Relaxed structures from a DFT study of a Ge vacancy near the interface of pseudomorphic Si0.5Ge0.5 on Si(001)

They can include metastable forms and reference structures, such as a clean host or a free molecule. Learned potentials proposed many of the starting structures, and made any amorphous part.

A periodic cell (Ge59Si180, charge +2), relaxed in r2SCAN:
239
Lattice="12.174 0 0 0 12.174 0 0 0 33.1968" pbc="T T T"
Ge 7.909 0.591 0.705
Si 11.595 1.81 0.691
Si 3.048 3.018 0.748
Si 6.673 4.265 0.688
Ge 10.348 5.468 0.682
Ge 1.837 6.669 0.738
Si 5.46 7.969 0.708
Ge 9.116 9.159 0.71
Ge 0.633 10.299 0.719
Si 4.267 11.569 0.747
Ge 0.031 0.011 2.127
Si 3.645 1.206 2.133
Ge 7.252 2.451 2.12
Ge 10.996 3.624 2.112
Si 2.423 4.813 2.129
Ge 6.069 6.112 2.066
Ge 9.785 7.318 2.139
Si 4.889 9.766 2.126
Si 8.477 10.954 2.139
Si 1.226 8.487 2.155
Si 1.857 0.611 3.544
Si 5.448 1.788 3.532
Ge 9.128 3.039 3.534
Si 0.629 4.254 3.536
Ge 4.237 5.474 3.529
Ge 7.894 6.744 3.529
Si 11.625 7.868 3.545
Ge 3.056 9.147 3.542
Si 6.688 10.367 3.538
Ge 10.324 11.535 3.509
Si 6.088 0.012 4.926
Si 0.016 6.044 4.912
Si 3.642 7.296 4.93
Si 7.279 8.564 4.922
Ge 10.99 9.693 4.931
Si 2.467 11.008 4.936
Ge 9.737 1.193 4.98
Ge 1.213 2.439 4.969
Ge 4.866 3.605 4.963
Ge 8.482 4.887 4.954
Ge 1.822 6.66 6.337
Ge 5.476 7.887 6.32
Ge 9.118 9.087 6.349
Si 4.287 11.597 6.302
Si 7.881 0.639 6.351
Si 11.533 1.841 6.407
Si 3.036 3.054 6.388
Si 6.719 4.193 6.382
Ge 10.362 5.452 6.371
Ge 0.637 10.432 6.358
Ge 4.864 9.767 7.718
Ge 8.57 11.006 7.738
Si 0.02 0.08 7.794
Ge 3.731 1.236 7.755
Si 7.485 2.47 7.76
Si 10.744 3.568 7.786
Si 2.39 4.831 7.756
Ge 6.066 6.009 7.766
Si 9.699 7.256 7.774
Ge 1.189 8.535 7.751
Si 5.629 1.874 9.138
Ge 0.483 4.231 9.149
Si 7.97 6.477 9.141
Si 1.856 0.658 9.163
Si 4.207 5.405 9.158
Ge 11.489 7.972 9.185
Ge 3.035 9.152 9.184
Ge 6.741 10.3 9.154
Si 10.339 11.755 9.158
Ge 8.667 4.465 10.425
Ge 9.618 1.554 10.484
Si 4.862 3.613 10.531
Si 10.879 9.874 10.542
Si 2.406 11.014 10.524
Ge 6.139 0.026 10.569
Si 1.247 2.447 10.564
Si 0.002 6.114 10.557
Ge 3.658 7.25 10.57
Ge 7.353 8.372 10.551
Ge 11.573 1.848 11.949
Si 3.056 3.051 11.943
Ge 6.716 4.191 11.923
Ge 10.355 5.456 11.921
Si 1.815 6.639 11.95
Si 5.5 7.861 11.948
Si 9.126 9.184 11.932
Ge 0.582 10.389 11.918
Ge 4.225 11.604 11.934
Si 7.946 0.66 11.986
Si 3.643 1.259 13.336
Si 2.441 4.852 13.346
Ge 9.681 7.333 13.335
Ge 1.212 8.493 13.312
Ge 4.896 9.722 13.311
Si 8.569 10.993 13.323
Si 7.309 2.415 13.393
Ge 10.98 3.672 13.429
Ge 6.085 6.067 13.384
Si 12.133 12.168 13.359
Ge 1.815 0.629 14.716
Ge 6.736 10.395 14.737
Si 10.351 11.561 14.74
Ge 5.458 1.83 14.782
Si 9.1 3.064 14.768
Si 0.663 4.281 14.767
Si 4.23 5.446 14.765
Si 7.913 6.666 14.775
Ge 11.547 7.934 14.772
Ge 3.066 9.081 14.762
Ge 9.722 1.22 16.15
Si 6.077 0.001 16.184
Ge 1.224 2.465 16.188
Si 4.857 3.677 16.172
Si 8.517 4.867 16.158
Ge 0.016 6.075 16.186
Si 3.661 7.254 16.167
Ge 7.317 8.508 16.168
Si 10.939 9.777 16.161
Ge 2.434 10.953 16.169
Si 6.691 4.272 17.526
Si 10.325 5.46 17.548
Si 5.457 7.899 17.544
Si 0.581 10.348 17.547
Si 7.887 0.601 17.553
Si 11.554 1.83 17.564
Si 3.078 3.056 17.571
Si 1.859 6.701 17.568
Si 9.156 9.141 17.553
Si 4.279 11.568 17.559
Si 12.166 0.002 18.913
Si 3.662 1.219 18.919
Si 7.293 2.443 18.9
Si 10.943 3.651 18.922
Si 2.442 4.872 18.929
Si 6.087 6.087 18.91
Si 9.747 7.303 18.906
Si 1.215 8.528 18.91
Si 4.863 9.731 18.91
Si 8.514 10.957 18.914
Si 1.826 0.608 20.27
Si 5.484 1.83 20.28
Si 9.118 3.041 20.276
Si 0.605 4.261 20.275
Si 4.27 5.48 20.284
Si 7.916 6.7 20.268
Si 11.569 7.906 20.274
Si 3.039 9.136 20.276
Si 6.693 10.338 20.274
Si 10.342 11.567 20.276
Si 9.731 1.218 21.639
Si 1.213 2.434 21.634
Si 4.871 3.654 21.645
Si 8.518 4.873 21.635
Si 0 6.085 21.641
Si 3.65 7.309 21.638
Si 7.304 8.519 21.639
Si 10.954 9.737 21.633
Si 2.432 10.961 21.639
Si 6.088 12.172 21.634
Si 7.912 0.603 23.001
Si 11.562 1.825 22.997
Si 3.041 3.043 22.997
Si 6.699 4.261 23.003
Si 10.347 5.476 22.998
Si 1.827 6.695 23
Si 5.479 7.912 23
Si 9.132 9.127 22.999
Si 0.605 10.348 22.997
Si 4.262 11.566 22.997
Si 12.169 0.001 24.36
Si 3.651 1.219 24.358
Si 7.305 2.433 24.361
Si 10.954 3.652 24.361
Si 2.433 4.869 24.361
Si 6.086 6.087 24.364
Si 9.738 7.302 24.362
Si 1.214 8.523 24.359
Si 4.869 9.74 24.358
Si 8.521 10.953 24.362
Si 1.825 0.61 25.718
Si 5.479 1.824 25.719
Si 9.133 3.039 25.724
Si 0.608 4.262 25.721
Si 4.261 5.473 25.722
Si 7.915 6.691 25.724
Si 11.565 7.912 25.723
Si 3.043 9.129 25.717
Si 6.696 10.343 25.721
Si 10.347 11.563 25.724
Si 9.74 1.215 27.088
Si 1.218 2.438 27.082
Si 4.872 3.648 27.084
Si 8.522 4.864 27.086
Si 12.172 6.088 27.086
Si 3.648 7.303 27.078
Si 7.303 8.518 27.083
Si 10.954 9.739 27.086
Si 2.435 10.958 27.076
Si 6.086 12.172 27.08
Si 7.91 0.604 28.444
Si 11.572 1.825 28.445
Si 3.047 3.042 28.444
Si 6.698 4.251 28.448
Si 10.349 5.474 28.448
Si 1.828 6.697 28.445
Si 5.476 7.903 28.437
Si 9.127 9.129 28.447
Si 0.613 10.35 28.439
Si 4.26 11.563 28.438
Si 0.013 0.002 29.806
Si 3.651 1.214 29.804
Si 7.3 2.424 29.814
Si 10.961 3.649 29.811
Si 2.441 4.873 29.806
Si 6.08 6.079 29.803
Si 9.731 7.301 29.807
Si 1.219 8.53 29.802
Si 4.868 9.732 29.791
Si 8.519 10.958 29.809
Si 1.84 0.6 31.18
Si 5.467 1.823 31.175
Si 9.134 3.032 31.168
Si 0.625 4.25 31.167
Si 4.263 5.477 31.18
Si 7.899 6.692 31.167
Si 11.565 7.914 31.155
Si 3.051 9.13 31.163
Si 6.684 10.345 31.16
Si 10.359 11.569 31.157
Si 9.768 1.216 32.531
Si 1.239 2.43 32.543
Si 4.848 3.644 32.547
Si 8.487 4.853 32.515
Si 0.01 6.088 32.499
Si 3.668 7.319 32.533
Si 7.275 8.52 32.522
Si 10.958 9.744 32.509
Si 2.474 10.951 32.541
Si 6.054 12.16 32.527

A periodic cell (Ge59Si180), relaxed in HSE06:
239
Lattice="12.174 0 0 0 12.174 0 0 0 33.1968" pbc="T T T"
Ge 7.904 0.596 0.693
Si 11.593 1.811 0.678
Si 3.043 3.021 0.736
Si 6.668 4.272 0.673
Ge 10.346 5.471 0.669
Ge 1.837 6.672 0.727
Si 5.452 7.982 0.689
Ge 9.114 9.163 0.684
Ge 0.638 10.296 0.703
Si 4.262 11.571 0.737
Ge 6.059 6.126 2.043
Ge 0.037 0.006 2.106
Si 3.638 1.206 2.119
Ge 7.244 2.458 2.108
Ge 10.998 3.623 2.099
Si 2.425 4.815 2.118
Ge 9.794 7.331 2.118
Si 1.232 8.49 2.149
Si 4.888 9.771 2.119
Si 8.469 10.949 2.115
Si 1.853 0.614 3.534
Si 5.433 1.792 3.514
Ge 9.124 3.044 3.52
Si 0.635 4.253 3.518
Ge 4.237 5.479 3.516
Ge 7.887 6.776 3.491
Si 11.633 7.865 3.536
Ge 3.056 9.152 3.546
Si 6.683 10.377 3.527
Ge 10.325 11.511 3.474
Si 6.091 0.026 4.909
Ge 9.744 1.164 4.931
Ge 8.471 4.922 4.906
Si 0.013 6.037 4.896
Si 3.642 7.294 4.935
Si 7.28 8.577 4.913
Ge 10.994 9.687 4.926
Si 2.469 11.021 4.941
Ge 1.212 2.438 4.963
Ge 4.865 3.608 4.955
Si 7.889 0.654 6.315
Si 6.729 4.196 6.337
Ge 10.351 5.446 6.334
Ge 1.813 6.651 6.334
Ge 5.484 7.88 6.32
Si 4.297 11.611 6.298
Si 11.519 1.84 6.365
Si 3.035 3.058 6.385
Ge 9.117 9.089 6.356
Ge 0.629 10.449 6.364
Si 7.718 2.557 7.691
Si 10.503 3.482 7.703
Ge 4.875 9.773 7.714
Ge 8.58 11.035 7.729
Si 0.027 0.116 7.795
Ge 3.812 1.271 7.765
Si 2.315 4.8 7.766
Ge 6.058 5.979 7.763
Si 9.688 7.234 7.769
Ge 1.177 8.535 7.75
Si 5.778 1.925 9.108
Ge 0.335 4.184 9.116
Si 4.172 5.381 9.148
Si 7.979 6.404 9.148
Si 1.888 0.684 9.154
Ge 11.464 7.984 9.189
Ge 3.034 9.155 9.18
Ge 6.762 10.294 9.158
Si 10.325 11.831 9.168
Si 4.885 3.605 10.521
Ge 8.67 4.41 10.529
Si 12.142 6.098 10.546
Ge 7.371 8.337 10.547
Si 10.86 9.915 10.537
Si 2.408 11.029 10.518
Ge 6.179 0.046 10.563
Ge 9.597 1.635 10.565
Si 1.221 2.454 10.56
Ge 3.653 7.239 10.567
Si 3.055 3.051 11.92
Si 1.797 6.62 11.935
Si 5.502 7.855 11.948
Si 9.123 9.188 11.943
Ge 0.576 10.397 11.914
Ge 4.239 11.626 11.917
Si 7.954 0.661 12.035
Ge 11.577 1.838 11.989
Ge 6.695 4.191 11.972
Ge 10.353 5.459 11.967
Si 3.636 1.265 13.334
Si 2.447 4.848 13.343
Ge 1.204 8.486 13.299
Ge 4.902 9.73 13.299
Si 8.569 10.987 13.348
Si 7.294 2.409 13.434
Ge 6.08 6.073 13.411
Ge 9.683 7.344 13.359
Si 12.134 12.161 13.384
Ge 10.999 3.673 13.466
Ge 1.817 0.623 14.728
Ge 3.064 9.076 14.75
Ge 5.442 1.828 14.806
Si 9.1 3.067 14.788
Si 0.679 4.282 14.788
Si 4.221 5.449 14.781
Si 7.911 6.674 14.799
Ge 11.547 7.941 14.79
Ge 6.731 10.392 14.754
Si 10.352 11.55 14.764
Ge 9.721 1.217 16.164
Ge 1.235 2.462 16.206
Si 4.852 3.68 16.19
Si 8.518 4.869 16.172
Ge 0.027 6.079 16.201
Si 3.658 7.257 16.175
Ge 7.314 8.509 16.19
Si 10.945 9.778 16.186
Ge 2.44 10.945 16.178
Si 6.07 12.171 16.203
Si 6.69 4.274 17.537
Si 7.882 0.6 17.566
Si 11.556 1.83 17.577
Si 3.08 3.058 17.592
Si 10.328 5.46 17.559
Si 1.861 6.708 17.585
Si 5.451 7.898 17.559
Si 9.157 9.143 17.571
Si 0.585 10.351 17.563
Si 4.277 11.561 17.577
Si 12.171 0.004 18.926
Si 3.666 1.216 18.932
Si 7.294 2.444 18.909
Si 10.945 3.651 18.931
Si 2.445 4.875 18.943
Si 6.086 6.086 18.92
Si 9.749 7.301 18.915
Si 1.218 8.531 18.925
Si 4.863 9.727 18.925
Si 8.516 10.958 18.926
Si 1.828 0.612 20.281
Si 5.485 1.83 20.289
Si 9.118 3.042 20.282
Si 0.605 4.263 20.283
Si 4.269 5.48 20.296
Si 7.915 6.7 20.274
Si 11.57 7.906 20.282
Si 3.038 9.138 20.29
Si 6.693 10.338 20.283
Si 10.343 11.57 20.284
Si 9.733 1.219 21.644
Si 1.216 2.436 21.64
Si 8.518 4.873 21.639
Si 0.001 6.086 21.647
Si 3.652 7.309 21.646
Si 7.306 8.518 21.644
Si 10.955 9.738 21.637
Si 2.434 10.963 21.647
Si 6.09 12.171 21.64
Si 4.873 3.652 21.652
Si 7.912 0.604 23.004
Si 11.562 1.828 23
Si 3.041 3.045 23.002
Si 6.699 4.263 23.006
Si 10.345 5.478 23.001
Si 1.827 6.696 23.004
Si 5.479 7.914 23.004
Si 9.132 9.129 23.002
Si 0.604 10.35 23
Si 4.263 11.569 23.001
Si 12.169 0.002 24.36
Si 3.652 1.22 24.36
Si 7.306 2.433 24.362
Si 10.955 3.653 24.362
Si 2.434 4.87 24.362
Si 6.087 6.087 24.365
Si 9.739 7.303 24.362
Si 1.214 8.524 24.36
Si 4.87 9.741 24.359
Si 8.522 10.954 24.363
Si 1.824 0.613 25.716
Si 5.479 1.826 25.718
Si 9.132 3.041 25.723
Si 0.607 4.265 25.721
Si 4.261 5.475 25.721
Si 7.915 6.693 25.723
Si 11.564 7.915 25.723
Si 3.043 9.132 25.715
Si 6.695 10.345 25.721
Si 10.346 11.566 25.723
Si 6.086 0 27.076
Si 9.74 1.217 27.086
Si 1.218 2.44 27.078
Si 4.871 3.649 27.08
Si 8.521 4.865 27.083
Si 12.172 6.09 27.083
Si 3.648 7.304 27.074
Si 7.304 8.519 27.08
Si 10.953 9.741 27.083
Si 2.434 10.96 27.072
Si 7.909 0.607 28.44
Si 11.571 1.829 28.44
Si 3.045 3.046 28.439
Si 6.695 4.252 28.443
Si 10.346 5.477 28.443
Si 1.826 6.7 28.439
Si 5.475 7.905 28.431
Si 9.125 9.132 28.443
Si 0.611 10.354 28.432
Si 4.259 11.566 28.432
Si 0.015 0.006 29.798
Si 3.65 1.216 29.796
Si 7.299 2.425 29.808
Si 10.96 3.652 29.804
Si 2.44 4.875 29.799
Si 6.077 6.079 29.795
Si 9.729 7.302 29.8
Si 1.217 8.532 29.792
Si 4.868 9.734 29.78
Si 8.518 10.961 29.803
Si 11.562 7.917 31.143
Si 3.049 9.133 31.148
Si 6.68 10.349 31.149
Si 10.359 11.575 31.145
Si 1.839 0.604 31.172
Si 5.464 1.825 31.167
Si 9.131 3.035 31.159
Si 0.622 4.255 31.157
Si 4.258 5.48 31.172
Si 7.894 6.693 31.155
Si 9.768 1.218 32.519
Si 1.238 2.434 32.532
Si 4.844 3.646 32.537
Si 8.484 4.855 32.504
Si 0.011 6.093 32.487
Si 3.664 7.325 32.518
Si 7.269 8.521 32.505
Si 10.961 9.748 32.491
Si 2.479 10.951 32.526
Si 6.05 12.161 32.517

A periodic cell (Ge59Si180, charge -2), relaxed in HSE06:
239
Lattice="12.174 0 0 0 12.174 0 0 0 33.1968" pbc="T T T"
Ge 7.876 0.599 0.719
Si 11.565 1.817 0.701
Si 6.645 4.263 0.694
Ge 10.323 5.461 0.696
Si 5.434 7.965 0.701
Ge 9.096 9.159 0.716
Ge 0.604 10.286 0.744
Si 3.005 3.02 0.773
Ge 1.802 6.654 0.756
Si 4.218 11.579 0.775
Ge 0.005 0.016 2.134
Ge 7.219 2.456 2.146
Ge 10.962 3.615 2.142
Ge 6.036 6.111 2.07
Si 4.86 9.755 2.12
Si 8.451 10.954 2.141
Si 3.579 1.213 2.178
Si 2.36 4.8 2.173
Ge 9.766 7.317 2.152
Si 1.18 8.459 2.187
Si 5.396 1.794 3.546
Ge 4.196 5.47 3.528
Ge 7.869 6.736 3.53
Ge 3.025 9.139 3.54
Si 6.652 10.362 3.526
Ge 10.299 11.541 3.512
Si 1.774 0.651 3.612
Ge 9.091 3.041 3.575
Si 0.568 4.242 3.604
Si 11.592 7.812 3.602
Si 6.059 -0.001 4.913
Si 3.59 7.285 4.941
Si 7.256 8.563 4.909
Ge 10.976 9.691 4.919
Si 2.444 11.01 4.926
Ge 9.722 1.179 5.01
Ge 4.801 3.612 4.985
Ge 8.471 4.911 4.989
Si 12.058 5.974 5.029
Ge 1.048 2.438 5.12
Si 7.833 0.637 6.323
Si 6.671 4.195 6.35
Ge 5.444 7.883 6.305
Ge 9.105 9.088 6.332
Ge 0.635 10.418 6.348
Si 4.257 11.606 6.288
Si 2.968 3.057 6.412
Ge 1.774 6.611 6.35
Si 11.327 1.893 6.636
Ge 10.281 5.235 6.589
Si 7.619 2.531 7.691
Si 9.681 7.251 7.738
Ge 1.178 8.513 7.749
Ge 4.861 9.784 7.701
Ge 8.59 11.016 7.714
Si 0.033 0.047 7.792
Ge 3.767 1.26 7.761
Si 2.279 4.787 7.821
Ge 6.045 6.02 7.762
Si 10.031 3.252 8.354
Si 5.712 1.945 9.078
Si 4.167 5.407 9.139
Si 7.917 6.665 9.136
Ge 6.735 10.381 9.134
Si 1.88 0.659 9.156
Ge 0.301 4.114 9.152
Ge 11.498 7.869 9.183
Ge 3.037 9.151 9.172
Si 10.425 11.565 9.164
Ge 8.755 4.708 10.225
Ge 9.849 1.43 10.28
Ge 6.195 0.115 10.535
Si 4.918 3.645 10.496
Ge 7.337 8.498 10.546
Si 10.935 9.746 10.54
Si 2.441 11.022 10.516
Si 1.306 2.451 10.571
Si 0.059 6.045 10.557
Ge 3.682 7.259 10.568
Ge 6.845 4.229 11.794
Si 8.091 0.719 11.863
Ge 11.631 1.786 11.924
Si 3.127 3.055 11.921
Ge 10.36 5.506 11.895
Si 1.846 6.635 11.945
Si 5.523 7.888 11.946
Si 9.15 9.195 11.944
Ge 0.617 10.373 11.912
Ge 4.281 11.635 11.904
Si 3.695 1.271 13.324
Si 7.404 2.446 13.293
Ge 10.999 3.664 13.35
Si 2.49 4.849 13.33
Ge 6.146 6.05 13.325
Ge 9.714 7.346 13.34
Ge 1.254 8.49 13.312
Ge 4.928 9.748 13.302
Si 8.623 11.054 13.268
Si 0.013 12.159 13.364
Ge 1.866 0.624 14.71
Ge 5.548 1.85 14.718
Si 9.145 3.08 14.734
Si 0.674 4.277 14.715
Si 4.285 5.453 14.734
Ge 6.795 10.425 14.701
Si 10.39 11.564 14.731
Si 7.938 6.675 14.765
Ge 11.571 7.957 14.774
Ge 3.103 9.091 14.762
Ge 9.753 1.232 16.127
Si 4.91 3.678 16.136
Si 8.549 4.87 16.136
Si 3.707 7.25 16.15
Ge 7.349 8.525 16.144
Si 6.124 0.022 16.157
Ge 1.252 2.475 16.16
Ge 0.049 6.072 16.158
Si 10.969 9.793 16.166
Ge 2.475 10.96 16.177
Si 7.92 0.611 17.541
Si 11.583 1.84 17.549
Si 3.116 3.065 17.537
Si 6.725 4.278 17.511
Si 10.354 5.463 17.531
Si 1.89 6.701 17.545
Si 5.491 7.911 17.532
Si 9.181 9.149 17.548
Si 0.608 10.364 17.548
Si 4.325 11.583 17.546
Si 0.016 0.015 18.91
Si 3.69 1.23 18.901
Si 7.32 2.449 18.89
Si 10.967 3.656 18.91
Si 2.476 4.874 18.908
Si 6.116 6.093 18.894
Si 9.771 7.304 18.892
Si 1.241 8.528 18.893
Si 4.893 9.74 18.899
Si 8.539 10.963 18.906
Si 1.851 0.621 20.259
Si 5.504 1.839 20.27
Si 9.14 3.047 20.268
Si 0.632 4.267 20.258
Si 4.293 5.487 20.271
Si 7.939 6.703 20.259
Si 11.592 7.908 20.261
Si 3.06 9.146 20.261
Si 6.715 10.344 20.268
Si 10.361 11.575 20.27
Si 6.101 0.002 21.626
Si 9.745 1.222 21.634
Si 1.231 2.441 21.625
Si 4.888 3.66 21.637
Si 8.534 4.876 21.628
Si 0.019 6.087 21.629
Si 3.668 7.315 21.625
Si 7.321 8.521 21.631
Si 10.97 9.739 21.622
Si 2.447 10.967 21.627
Si 7.921 0.608 22.996
Si 11.575 1.832 22.99
Si 3.054 3.051 22.991
Si 6.71 4.267 22.998
Si 10.361 5.481 22.991
Si 1.841 6.702 22.991
Si 5.49 7.917 22.993
Si 9.145 9.131 22.992
Si 0.617 10.354 22.988
Si 4.272 11.572 22.989
Si 0 0.003 24.354
Si 3.655 1.222 24.353
Si 7.309 2.435 24.358
Si 10.961 3.654 24.357
Si 2.44 4.874 24.356
Si 6.091 6.09 24.36
Si 9.745 7.304 24.357
Si 1.22 8.526 24.353
Si 4.874 9.743 24.353
Si 8.525 10.954 24.357
Si 1.826 0.614 25.715
Si 5.479 1.826 25.718
Si 9.134 3.042 25.722
Si 0.61 4.268 25.718
Si 4.263 5.477 25.721
Si 7.917 6.695 25.722
Si 11.566 7.918 25.721
Si 3.045 9.134 25.714
Si 6.696 10.346 25.72
Si 10.347 11.568 25.721
Si 9.733 1.216 27.089
Si 1.213 2.44 27.08
Si 4.865 3.647 27.084
Si 8.516 4.864 27.087
Si 12.169 6.091 27.085
Si 3.644 7.305 27.078
Si 7.298 8.518 27.084
Si 10.947 9.742 27.087
Si 2.429 10.96 27.075
Si 6.08 12.171 27.081
Si 7.899 0.608 28.449
Si 11.563 1.829 28.446
Si 3.036 3.042 28.447
Si 10.34 5.477 28.448
Si 1.82 6.701 28.447
Si 5.467 7.904 28.442
Si 0.603 10.354 28.441
Si 4.25 11.564 28.443
Si 6.687 4.252 28.451
Si 9.116 9.134 28.453
Si 12.172 0.004 29.81
Si 3.632 1.211 29.812
Si 7.28 2.424 29.822
Si 10.946 3.649 29.812
Si 2.426 4.871 29.808
Si 6.063 6.076 29.81
Si 9.717 7.301 29.81
Si 1.204 8.53 29.806
Si 4.852 9.73 29.799
Si 8.5 10.961 29.819
Si 1.818 0.598 31.193
Si 5.441 1.824 31.188
Si 9.114 3.035 31.171
Si 0.605 4.252 31.169
Si 4.24 5.473 31.189
Si 7.882 6.691 31.169
Si 11.547 7.916 31.159
Si 3.031 9.128 31.172
Si 6.659 10.351 31.173
Si 10.34 11.574 31.163
Si 9.743 1.218 32.538
Si 8.463 4.85 32.522
Si 12.158 6.085 32.504
Si 3.637 7.31 32.543
Si 7.255 8.517 32.525
Si 10.938 9.745 32.512
Si 6.017 12.163 32.547
Si 1.212 2.431 32.551
Si 4.814 3.641 32.566
Si 2.447 10.942 32.556
